Relaxed point defects in ZrTa2C (Cmmm)

Each is one defect in a periodic cell, named by the atoms that it adds and removes. Nearby atoms may have rearranged, and its site needn't be the most stable one. Unless it was free, the lattice is the bulk crystal's, which may come from another functional.

One interstitial C atom (C17Ta32Zr16), relaxed in r2SCAN with the lattice free:
65
Lattice="-0.0196 8.7439 -6.1802 0.0196 -8.7439 -6.1802 -9.7014 0.0215 6.1802" pbc="T T T"
C -2.416 -0.008 -9.299
Ta -0.001 -5.854 -7.729
Ta -2.415 -1.484 -7.748
Ta -2.379 1.464 -7.732
Ta -0.02 5.863 -7.723
C 0.004 -4.364 -6.184
C -4.844 -4.345 -6.184
Zr -2.415 -4.347 -6.184
C -2.323 -0.084 -6.184
C -7.27 0.035 -6.184
Zr -4.819 0.129 -6.184
C -3.642 2.204 -6.184
Zr -2.465 4.28 -6.184
C -0.014 4.373 -6.184
Zr -0.02 8.735 -6.184
Ta -4.847 -2.854 -4.651
Ta -2.437 7.262 -4.651
Ta -2.407 -7.25 -4.648
Ta -0.001 -5.854 -4.64
Ta -4.838 -5.829 -4.648
Ta -7.264 -1.454 -4.646
Ta -2.415 -1.484 -4.621
Ta -7.299 1.517 -4.632
Ta -2.379 1.464 -4.636
Ta -4.905 2.945 -4.636
Ta -4.869 5.893 -4.621
Ta -0.02 5.863 -4.646
Zr -4.824 -8.721 -3.098
Zr -2.421 -4.358 -3.098
C 0.002 -4.363 -3.093
Zr -7.276 -4.336 -3.101
C -4.849 -4.327 -3.119
Zr -9.69 0.022 -3.101
C -7.267 0.028 -3.095
Zr -4.844 0.023 -3.091
C -2.416 -0.008 -3.07
Zr -7.296 4.408 -3.087
C -4.868 4.417 -3.07
Zr -2.441 4.386 -3.091
C -0.018 4.381 -3.095
Ta -7.28 -7.227 -1.557
Ta -4.885 -5.799 -1.552
Ta -9.69 -2.863 -1.551
Ta -4.85 -2.851 -1.568
Ta -7.277 -1.451 -1.551
Ta -9.687 2.913 -1.557
Ta -2.418 -1.481 -1.538
Ta -7.264 1.518 -1.549
Ta -2.427 1.494 -1.54
Ta -4.857 2.915 -1.54
Ta -4.867 5.89 -1.538
Ta -7.284 7.289 -1.542
Zr -7.284 -4.35 -0.004
C -4.942 -4.252 -0.004
Zr -9.682 0.037 -0.004
C -7.269 0.028 -0.004
Zr -4.85 0.011 -0.004
C -2.421 0.01 -0.004
Zr -7.284 4.418 -0.004
Ta -9.69 -2.863 1.543
Ta -7.277 -1.451 1.543
Ta -7.264 1.518 1.54
Ta -9.687 2.913 1.548
Zr -9.69 0.022 3.093
C -7.267 0.028 3.087
